Relaxed structures: Mn3GaVSe8

In Mn3GaVSe8, every Mn atom was replaced by Ti, Co or Ni. Each began in the structure of Mn3GaVSe8, and the atoms and the lattice relaxed within its symmetry.

Ni3GaVSe8 (R3m), held on the lattice of Mn3GaVSe8, relaxed in PBEsol (VASP):
{"group": "R3m", "cell": {"a": 7.137, "c": 16.873}, "sites": [["Ga", "3a", 0, 0, 0.4609], ["Ni", "9b", 0.1773, 0.3545, 0.6676], ["Se", "3a", 0, 0, 0.0828], ["Se", "3a", 0, 0, 0.6019], ["Se", "9b", 0.173, 0.3459, 0.9256], ["Se", "9b", 0.1878, 0.3756, 0.4197], ["V", "3a", 0, 0, 0.8736]]}
